Relaxed surfaces of SbGa13As7P7 (R3)

Miller indices refer to the conventional cell with roughly a = 10.5 Å, c = 19.5 Å. A slab's termination, or an adsorbate's site, needn't be the most stable one. Unless it was free, the lattice is the bulk crystal's, which may come from another functional.

A (41-50) slab (42 As, 78 Ga, 42 P and 6 Sb atoms), relaxed in r2SCAN with the first 56 atoms held:
168
Lattice="17.2339 0 0 7.516 18.2237 0 0 0 24.3867" pbc="T T F"
As 7.711 9.934 11.082
P 4.035 0.883 11.224
Ga 14.038 1.283 11.198
As 9.496 2.274 11.21
Ga 2.317 2.576 11.236
P 14.971 3.48 11.181
Ga 7.76 3.943 11.225
Ga 13.176 5.085 11.207
P 8.67 6.137 11.19
Ga 18.696 6.47 11.186
As 14.137 7.414 11.207
Ga 6.821 7.651 11.191
P 19.608 8.675 11.216
Ga 12.411 9.132 11.216
Ga 17.791 10.234 11.194
P 13.287 11.341 11.229
Ga 6.07 11.747 11.181
As 18.834 12.454 11.206
Ga 11.528 12.993 11.174
P 7.002 13.933 11.203
Sb 17.021 14.407 11.207
As 12.476 15.261 11.159
Ga 22.374 15.452 11.238
Ga 10.666 16.89 11.238
P 18.125 17.085 11.207
Ga 16.092 18.218 11.212
As 3.262 4.845 11.253
As 23.243 17.743 11.333
As 17.179 6.029 13.053
Ga 3.762 9.087 13.145
As 4.71 11.356 13.13
Ga 17.228 0.038 13.196
As 12.73 0.94 13.224
Ga 5.411 1.18 13.178
P 18.138 2.232 13.161
Ga 10.931 2.565 13.157
As 6.371 3.509 13.178
Ga 16.289 3.746 13.162
P 11.843 4.77 13.188
Ga 4.645 5.227 13.187
Ga 10.026 6.329 13.165
P 5.521 7.436 13.2
Ga 15.539 7.842 13.152
As 11.069 8.549 13.177
P 16.47 10.028 13.174
Sb 9.255 10.502 13.178
Ga 14.608 11.547 13.209
Ga 20.135 12.984 13.209
P 10.36 13.18 13.178
Ga 8.327 14.313 13.184
P 21.019 15.201 13.196
Ga 13.788 15.602 13.169
As 9.246 16.593 13.181
Ga 19.302 16.894 13.207
P 14.722 17.798 13.152
As 15.478 13.838 13.305
As 23.196 17.529 6.545
As 3.452 4.942 6.941
As 9.721 2.231 7.032
Sb 7.601 3.876 6.994
As 14.285 7.409 7.013
As 7.997 10.015 6.988
As 18.887 12.637 7.02
As 12.509 15.28 7.037
P 4.229 1 7.198
P 15.202 3.548 7.152
P 8.783 6.154 7.207
P 19.713 8.79 7.204
P 13.335 11.315 7.182
P 7.057 13.909 7.166
P 18.01 16.564 7.224
Ga 14.529 1.321 7.561
Ga 2.772 2.759 7.747
Ga 19.071 6.596 7.669
Ga 12.692 9.121 7.674
Ga 6.439 11.732 7.674
Ga 17.344 14.377 7.676
Ga 22.647 15.507 7.658
Ga 10.988 17.07 7.679
Ga 8.981 0.029 7.767
Ga 13.609 5.165 7.757
Ga 7.248 7.824 7.763
Ga 18.16 10.433 7.78
Ga 11.837 13.029 7.787
Sb 16.85 0.139 8.956
As 12.749 0.945 9.15
Ga 4.554 5.186 9.149
Ga 9.188 10.389 9.126
Ga 20.107 12.99 9.137
As 15.434 13.849 9.059
Ga 13.782 15.68 9.119
Ga 10.882 2.581 9.171
Ga 16.363 3.823 9.211
As 17.276 6.129 9.214
Ga 10.011 6.372 9.215
Ga 15.475 7.786 9.15
Ga 20.932 9.005 9.229
As 21.882 11.306 9.226
Ga 14.565 11.541 9.19
Ga 8.252 14.221 9.174
As 9.168 16.574 9.204
Ga 19.308 16.909 9.183
Ga 5.394 1.203 9.255
P 1.069 2.411 9.267
As 6.344 3.508 9.294
P 11.817 4.794 9.255
P 5.471 7.392 9.252
As 10.946 8.691 9.27
P 16.392 10.001 9.262
P 10.076 12.633 9.29
P 21.001 15.206 9.302
P 14.738 17.864 9.261
P 4.023 0.928 15.121
As 9.504 2.203 15.095
P 14.96 3.507 15.122
P 8.646 6.079 15.117
As 14.165 7.377 15.148
P 19.761 8.923 15.125
P 13.24 11.278 15.143
P 6.946 13.934 15.093
P 17.851 16.54 15.096
As 23.299 17.834 15.149
Ga 16.057 18.136 15.137
Ga 2.172 2.486 15.193
Ga 7.705 3.868 15.228
As 3.093 4.842 15.171
Ga 13.167 5.085 15.161
Ga 6.826 7.625 15.207
Ga 17.82 10.327 15.185
Ga 6.004 11.736 15.219
As 18.719 12.632 15.174
Ga 11.547 12.998 15.203
As 12.479 15.286 15.22
Ga 22.379 15.525 15.154
Ga 10.635 16.918 15.226
Ga 14.016 1.33 15.255
Ga 12.362 9.041 15.267
As 7.685 9.933 15.325
Ga 16.953 14.319 15.271
Sb 18.311 6.649 15.434
Ga 5.791 1.328 16.615
Ga 10.393 6.511 16.632
Ga 4.241 9.268 16.642
Ga 15.051 11.682 16.616
Ga 8.71 14.323 16.586
Ga 19.609 16.947 16.605
Ga 0.348 0.002 16.697
Ga 4.885 5.31 16.733
Ga 9.597 10.456 16.707
Ga 20.515 13.121 16.716
Ga 14.275 15.746 16.745
Ga 16.606 3.8 16.754
Ga 15.921 7.758 16.785
P 0.998 2.176 17.212
P 11.945 4.859 17.176
P 5.625 7.454 17.239
P 16.591 9.997 17.189
P 10.236 12.653 17.152
P 21.167 15.306 17.186
P 14.913 17.945 17.21
As 6.467 3.563 17.347
As 12.831 0.922 17.369
Sb 10.736 2.596 17.401
As 11.126 8.708 17.381
As 4.907 11.476 17.428
As 15.768 13.923 17.399
As 9.435 16.515 17.359
As 17.129 5.829 17.861

A (41-50) slab (42 As, 78 Ga, 42 P and 6 Sb atoms), relaxed in r2SCAN with the first 83 atoms held:
168
Lattice="17.2339 0 0 7.516 18.2237 0 0 0 26.0261" pbc="T T F"
Ga 5.368 1.142 10.939
Ga 16.338 3.725 10.942
Ga 4.617 5.239 10.93
Ga 10.075 6.484 10.923
As 11.023 8.752 10.907
Ga 20.1 12.999 10.947
P 21.034 15.195 10.93
P 14.733 17.852 10.939
Ga 7.525 18.185 10.935
As 12.684 0.906 10.956
P 0.921 2.167 10.965
Ga 10.957 2.624 10.965
P 11.833 4.833 10.978
As 17.381 5.946 10.955
P 5.548 7.425 10.951
Sb 15.567 7.898 10.956
Ga 20.921 8.943 10.986
Ga 9.213 10.381 10.987
P 16.672 10.577 10.956
Ga 14.639 11.71 10.961
P 10.098 12.598 10.973
As 15.559 13.989 10.959
Ga 8.38 14.291 10.984
Ga 13.822 15.658 10.974
As 9.324 16.561 11.002
Ga 19.239 16.8 10.956
As 21.79 11.235 11.082
As 23.242 17.744 12.802
P 4.068 0.927 12.949
Ga 14.085 1.334 12.901
As 9.615 2.041 12.926
Ga 2.309 2.579 12.894
P 15.017 3.52 12.923
Sb 7.802 3.993 12.927
As 3.257 4.847 12.878
P 8.907 6.672 12.927
Ga 6.873 7.804 12.932
P 19.566 8.693 12.944
Ga 12.335 9.094 12.918
As 7.793 10.084 12.93
P 13.268 11.29 12.901
Ga 6.057 11.753 12.945
Ga 11.473 12.895 12.927
P 6.967 13.947 12.91
Ga 16.993 14.28 12.906
As 12.434 15.224 12.927
Ga 22.352 15.461 12.91
P 17.905 16.485 12.936
Ga 10.708 16.942 12.936
Ga 16.088 18.044 12.913
Ga 13.155 5.038 12.958
Ga 18.682 6.476 12.958
Ga 17.848 10.386 12.955
As 18.793 12.655 12.973
As 14.025 7.33 13.053
As 12.725 0.942 14.85
As 15.476 13.839 14.773
Sb 0.036 0.088 14.898
Ga 5.389 1.133 14.929
Ga 10.916 2.571 14.929
P 1.141 2.767 14.898
Ga 16.342 3.899 14.903
P 11.8 4.788 14.915
Ga 4.569 5.188 14.889
As 17.261 6.179 14.901
Ga 10.083 6.481 14.926
P 5.503 7.385 14.872
Ga 15.525 7.848 14.916
As 11.027 8.75 14.944
Ga 3.708 8.99 14.898
P 16.435 10.042 14.881
Ga 9.228 10.375 14.877
As 4.668 11.319 14.898
Ga 14.586 11.556 14.881
P 10.14 12.58 14.907
Ga 20.176 13.037 14.907
Ga 8.323 14.139 14.885
P 21.052 15.246 14.92
Ga 13.836 15.652 14.872
As 9.366 16.359 14.897
Ga 19.294 16.898 14.865
P 14.767 17.838 14.894
As 6.259 3.425 15.024
As 12.089 2.807 7.643
As 14.161 7.222 8.703
As 19.063 12.799 8.662
As 9.841 2.275 8.786
As 3.43 4.838 8.771
As 8.026 10.102 8.822
Sb 5.892 11.735 8.812
As 12.645 15.233 8.798
As 23.41 17.968 8.798
P 4.199 0.925 8.896
P 15.234 3.556 8.932
P 8.862 6.252 8.889
P 19.761 8.781 8.92
P 13.482 11.387 8.919
P 18.084 16.554 8.878
Ga 14.021 1.548 9.009
P 7.104 14.001 9.004
Ga 13.227 4.755 9.061
Ga 8.244 4.078 9.322
Ga 12.831 9.167 9.349
Ga 19.1 6.59 9.38
Ga 18.343 10.609 9.383
Ga 17.386 14.382 9.397
Ga 22.817 15.728 9.447
Ga 11.07 16.96 9.389
Ga 2.672 2.61 9.48
Ga 7.291 7.891 9.465
Ga 11.9 13.01 9.517
Ga 16.565 18.18 9.452
As 6.34 3.437 10.743
P 14.961 3.502 16.822
P 8.636 6.134 16.808
P 19.602 8.668 16.841
As 7.809 10.018 16.814
P 13.229 11.276 16.835
As 18.716 12.58 16.826
P 6.944 13.887 16.838
As 12.393 15.212 16.846
P 17.915 16.544 16.75
P 4.011 0.873 16.855
Ga 13.994 1.306 16.941
As 9.501 2.235 16.879
Ga 2.333 2.577 16.936
As 3.258 4.858 16.932
Ga 13.162 5.097 16.881
Ga 18.653 6.473 16.947
As 14.094 7.405 16.882
Ga 6.845 7.731 16.854
Ga 17.857 10.275 16.859
Ga 5.998 11.671 16.949
Ga 11.458 12.888 16.885
Ga 22.355 15.436 16.915
Ga 16.187 18.141 16.86
Ga 7.743 3.919 16.986
Ga 12.309 9.103 16.989
Ga 10.618 16.87 16.993
As 23.232 17.755 17.011
Sb 16.323 14.024 17.364
Ga 15.21 11.604 18.029
Ga 14.312 15.798 18.217
Ga 19.615 16.98 18.244
Ga 5.815 1.366 18.304
Ga 16.718 3.898 18.314
Ga 10.394 6.506 18.336
Ga 4.116 9.158 18.344
Ga 0.378 0.043 18.423
Ga 11.301 2.669 18.426
Ga 15.903 7.799 18.412
Ga 20.473 13.057 18.374
Ga 8.683 14.316 18.354
Ga 5.044 5.369 18.453
P 1.021 2.234 18.877
P 11.95 4.86 18.911
P 5.706 7.542 18.927
P 16.609 9.968 18.869
P 10.241 12.663 18.9
P 21.102 15.25 18.897
P 14.891 17.957 18.853
As 12.853 0.941 19.103
As 6.533 3.571 19.109
As 17.462 6.083 19.085
As 11.121 8.708 19.101
Sb 9.033 10.394 19.123
As 4.823 11.362 19.106
As 9.409 16.519 19.114

A (12-38) slab (42 As, 78 Ga, 42 P and 6 Sb atoms), relaxed in r2SCAN with the first 56 atoms held:
168
Lattice="13.7195 0 0 -2.139 22.5832 0 0 0 24.9433" pbc="T T F"
As 3.16 2.218 11.136
Ga 7.854 3.086 11.247
Ga 5.545 6.34 11.233
Ga 10.209 19.195 11.216
P 10.092 2.237 11.294
P 7.774 5.486 11.34
Ga 12.346 6.235 11.341
P 5.546 8.733 11.304
As 12.565 8.67 11.264
Ga 3.271 9.523 11.274
P 3.255 11.931 11.277
As 10.153 12.101 11.263
As 7.855 15.15 11.319
As 5.577 18.308 11.345
P -1.26 18.363 11.344
As 3.254 21.609 11.342
P 10.162 21.582 11.322
Ga 0.873 3.059 11.35
As 0.943 5.483 11.391
Ga 0.963 12.678 11.356
Ga 7.79 12.718 11.419
Ga 5.54 15.901 11.41
Ga -1.343 15.951 11.351
Ga 3.312 19.175 11.372
Ga 0.969 22.368 11.392
Ga 7.897 22.411 11.385
Sb 10.023 9.447 11.458
P 0.706 14.947 11.809
As 8.95 18.326 13.134
Ga 4.419 12.72 13.214
Ga -0.076 19.195 13.245
Ga 11.336 22.448 13.231
As 6.774 2.196 13.262
P 13.475 2.258 13.302
Ga 11.201 3.048 13.272
P 11.184 5.457 13.275
As 4.363 5.627 13.261
As 2.065 8.676 13.317
Ga 6.586 9.476 13.349
As -0.213 11.834 13.343
P 6.669 11.888 13.342
P 4.372 15.107 13.32
As 11.184 15.135 13.34
P 2.162 18.346 13.292
Ga 6.663 19.168 13.348
P -0.155 21.594 13.338
Ga 4.417 22.344 13.339
Ga 2 6.243 13.417
Ga 8.893 6.204 13.354
Ga -0.25 9.427 13.408
Ga 11.242 12.7 13.37
Ga 2.106 15.937 13.383
Ga 8.898 15.893 13.39
As 6.733 21.591 13.389
Sb 4.232 2.972 13.456
P 8.635 8.472 13.807
As 0.34 14.692 6.087
As 10.134 2.258 7.134
As 7.863 5.519 7.136
As 5.615 8.787 7.092
As 3.258 12.029 7.073
As -1.14 18.376 7.096
As 10.251 21.639 7.15
Sb 7.652 22.205 7.17
P 3.326 2.314 7.254
P 1.084 5.582 7.328
P 12.568 8.813 7.277
P 10.264 12.071 7.265
P 7.979 15.246 7.319
P 5.742 18.484 7.298
P 3.438 21.67 7.331
Ga 0.986 12.905 7.478
Ga -1.104 15.941 7.467
Ga 10.456 19.305 7.745
Ga 8.02 3.209 7.778
Ga 5.754 6.49 7.794
Ga 3.501 9.73 7.762
Ga 10.535 9.824 7.815
Ga 3.522 0.062 7.901
Ga 1.292 3.317 7.871
Ga 12.749 6.564 7.88
Ga 8.215 12.988 7.887
Ga 5.939 16.238 7.887
Ga 3.687 19.407 7.875
As 8.887 8.653 9.091
Ga 4.44 3.107 9.181
Ga -0.075 9.594 9.226
Ga 4.268 12.63 9.224
Ga 11.345 12.83 9.224
As 13.447 2.2 9.343
Ga 11.128 2.957 9.276
As 11.177 5.421 9.328
Ga 8.856 6.204 9.305
Ga 2.103 6.319 9.339
Ga 6.582 9.49 9.266
P 11.357 15.203 9.348
Ga 9.081 15.974 9.294
P 9.017 18.364 9.327
Ga -0.27 19.075 9.282
Ga 6.755 19.184 9.343
Ga 11.197 22.334 9.31
Ga 4.483 22.397 9.337
P 6.637 2.218 9.368
P 4.349 5.483 9.357
P 2.141 8.713 9.355
As 6.628 11.925 9.37
P -0.148 11.989 9.364
As 4.378 15.089 9.381
Sb 1.771 15.704 9.399
As 2.087 18.359 9.385
As -0.193 21.539 9.375
P 6.733 21.58 9.478
As 3.216 11.902 15.227
P 10.003 11.853 15.238
As -1.223 18.279 15.23
P 5.546 18.279 15.226
P 3.236 21.493 15.212
As 9.974 2.182 15.275
P 0.788 5.406 15.259
Ga 12.261 6.237 15.283
P 12.23 8.62 15.254
Ga 7.76 12.718 15.308
P 7.734 15.101 15.256
Ga 5.499 15.887 15.291
Ga 3.311 19.107 15.267
As 10.289 21.798 15.348
Ga 0.681 3.023 15.42
As 7.718 5.375 15.36
Ga 5.436 6.233 15.435
As 5.405 8.686 15.379
Ga 3.095 9.458 15.434
Ga 0.887 12.659 15.411
As 0.917 15.118 15.43
Ga 0.953 22.187 15.431
Ga 7.666 2.95 15.474
Ga 9.987 9.462 15.48
Ga -1.456 15.834 15.451
Sb 10.016 19.161 15.499
Ga 7.856 22.307 15.5
P 2.482 1.735 16.207
Ga 4.346 3.018 16.68
Ga 2.253 6.431 16.745
Ga 4.715 22.453 16.744
Ga -0.023 9.649 16.758
Ga 11.445 12.912 16.759
Ga 11.315 3.282 16.937
Ga 9.192 6.562 16.889
Ga 6.982 9.719 16.928
Ga 2.485 16.141 16.942
Ga 0.172 19.244 16.954
Ga 0.33 0.247 17.057
Ga 8.919 16.045 17.08
Ga 6.83 19.063 17.068
P 4.245 5.318 17.241
P 6.45 2.111 17.281
P 2.005 8.675 17.382
P -0.232 11.901 17.36
P 11.132 15.143 17.4
P 6.732 21.454 17.398
As 11.318 5.625 17.476
As 6.843 12.056 17.49
As 4.625 15.237 17.507
As 2.389 18.47 17.469
Sb 4.259 12.62 17.552
As 13.403 2.495 17.683
As 9.076 8.826 17.714
As 0.084 21.464 17.705
P 8.277 17.829 18.317

A (10-11) slab (14 As, 26 Ga, 14 P and 2 Sb atoms), relaxed in r2SCAN with the first 25 atoms held:
56
Lattice="8.9128 0 0 -2.8101 8.4582 0 0 0 30.0552" pbc="T T F"
P 2.64 3.64 11.631
Ga 6.967 5.111 11.836
As 5.308 0.646 12.078
Ga 0.917 2.124 12.313
P 5.205 6.346 12.843
Ga 0.639 7.795 12.984
As -0.823 3.525 13.325
Ga 3.397 4.907 13.538
P 1.721 0.621 13.988
Sb 6.032 2.078 14.206
As 1.584 6.225 14.547
Ga 6.153 7.508 14.704
P 3.896 3.619 15.412
Ga -0.154 4.72 15.352
As 7.163 0.286 15.822
Ga 2.518 1.816 15.928
P -1.933 5.967 16.338
Ga 2.425 7.398 16.496
As 0.695 3.108 16.953
Ga 5.173 4.569 17.111
P 3.481 0.233 17.47
Ga 7.82 1.687 17.718
As 3.372 5.882 18.15
Ga -1.067 7.201 18.217
P 6.056 2.958 18.676
P 7.606 0.762 7.148
As 6.308 7.379 7.303
Ga 3.125 3.614 7.786
P 0.85 4.123 8.099
Ga 5.712 0.111 8.266
Ga 4.974 5.433 8.296
As 3.525 1.2 8.538
Ga -0.698 2.443 8.81
Ga -1.234 8.108 9.278
P 3.329 6.642 9.524
As 6.26 3.859 9.808
Ga 1.553 5.16 10.077
P 0.017 0.952 10.538
Ga 4.416 2.403 10.544
As -0.215 6.603 11.017
Ga 4.452 7.862 11.199
Ga 1.646 4.327 18.877
As 8.802 0.074 19.237
Ga 4.317 1.433 19.327
P -0.127 5.626 19.751
Ga 4.235 7.054 20.119
As 2.51 2.654 20.495
Ga 7.06 4.189 20.546
P 2.361 8.36 21.011
Ga 0.575 1.193 21.311
Ga 0.264 7.268 21.384
As 5.511 5.715 21.752
Ga 5.797 1.881 22.159
P 7.916 2.72 22.228
Sb 3.837 3.641 22.607
As -1.628 7.708 22.76

A (21-31) slab (28 As, 52 Ga, 28 P and 4 Sb atoms), relaxed in r2SCAN with the first 40 atoms held:
112
Lattice="8.9128 0 0 -0.4825 20.6472 0 0 0 27.5116" pbc="T T F"
As 2.924 13.131 11.394
Ga 3.103 19.286 11.433
Ga 4.528 2.506 11.733
P 3.899 17.019 11.658
As 5.408 0.237 11.839
Ga 5.516 6.372 11.975
P 6.273 4.087 12.123
Ga 6.488 10.234 12.165
As 7.329 7.973 12.412
Ga 7.347 14.003 12.387
P 8.242 11.793 12.602
Sb -0.412 18.075 12.685
As 0.313 15.515 12.834
Ga 0.93 1.249 12.905
Ga 1.946 5.142 13.169
P 1.724 19.969 13.179
As 2.731 2.87 13.32
Ga 2.76 8.876 13.338
P 3.708 6.692 13.541
As 4.56 10.514 13.644
Ga 3.903 12.871 13.609
Ga 4.703 16.598 13.868
P 5.667 14.404 14.039
Ga 5.774 20.588 14.091
Ga 7.17 3.723 14.328
As 6.444 18.252 14.37
P 8.036 1.482 14.485
Ga 8.274 7.681 14.608
As 0.114 5.37 14.758
Ga 0.293 11.526 14.797
P 1.089 9.259 15.022
Ga 1.235 15.393 15.097
As 2.116 13.124 15.203
Ga 2.223 19.259 15.339
Ga 3.678 2.474 15.528
P 2.98 16.974 15.487
As 4.519 0.213 15.776
Ga 4.537 6.242 15.751
P 5.432 4.032 15.966
Sb 5.691 10.315 16.049
P 2.73 9.203 7.312
As 4.029 13.157 7.336
Ga 2.412 11.377 7.703
As 6.44 0.169 7.804
P 4.807 17.013 7.768
Ga 3.184 15.338 7.923
Ga 0.055 18.24 8.004
P 7.325 4.11 8.226
Ga 4.16 19.217 8.248
Ga 5.754 2.405 8.316
As 8.425 7.874 8.271
Ga 6.584 6.288 8.675
Ga 7.602 10.061 8.788
P 0.27 11.835 8.791
Sb 2.643 5.304 8.9
As 1.083 15.895 8.958
Ga 8.481 14.034 9.144
P 2.073 19.533 9.263
As 3.622 2.867 9.411
Ga 3.631 8.994 9.38
Ga 1.975 1.094 9.553
Ga 4.725 12.861 9.679
P 4.561 6.776 9.782
As 5.542 10.548 9.931
Ga 5.598 16.713 9.981
P 6.446 14.445 10.221
As 7.491 18.255 10.209
Ga 6.698 20.569 10.179
Ga 8.012 3.773 10.48
P 0.004 1.537 10.687
Ga 0.174 7.754 10.673
As 0.951 5.423 10.938
Ga 1.108 11.472 11.046
P 1.98 9.263 11.15
Ga 2.129 15.464 11.186
Ga 6.52 14.109 16.233
As 6.502 7.81 16.322
P 7.569 11.951 16.508
Ga 7.575 17.959 16.531
As 8.363 15.663 16.73
Ga 8.799 1.187 16.762
P 0.373 19.594 16.859
As 1.809 2.759 17.064
Ga 0.945 5.064 17.081
P 2.793 6.619 17.341
Ga 1.844 8.811 17.266
Ga 2.883 12.868 17.55
As 3.69 10.523 17.742
Ga 3.778 16.612 17.716
P 4.739 14.383 17.812
As 5.623 18.35 18.03
Ga 5.432 0.233 18.083
Ga 6.408 3.708 18.192
P 7.308 1.525 18.527
Ga 7.53 7.598 18.678
Ga 1.78 19.158 18.72
As 8.23 5.272 18.838
Ga 8.474 11.39 18.801
P 0.346 9.186 19.004
Ga 0.515 15.33 18.956
Ga 4.212 6.184 19.188
As 1.314 13.048 19.367
P 2.206 16.966 19.426
Sb 2.573 2.593 19.594
Ga 5.273 10.001 19.561
Ga 6.122 13.773 19.62
Ga 6.533 17.042 19.712
As 3.687 0.158 19.809
P 4.683 4.016 19.834
As 5.647 7.788 20.329
P 6.657 11.672 20.351
As 7.595 15.346 20.816
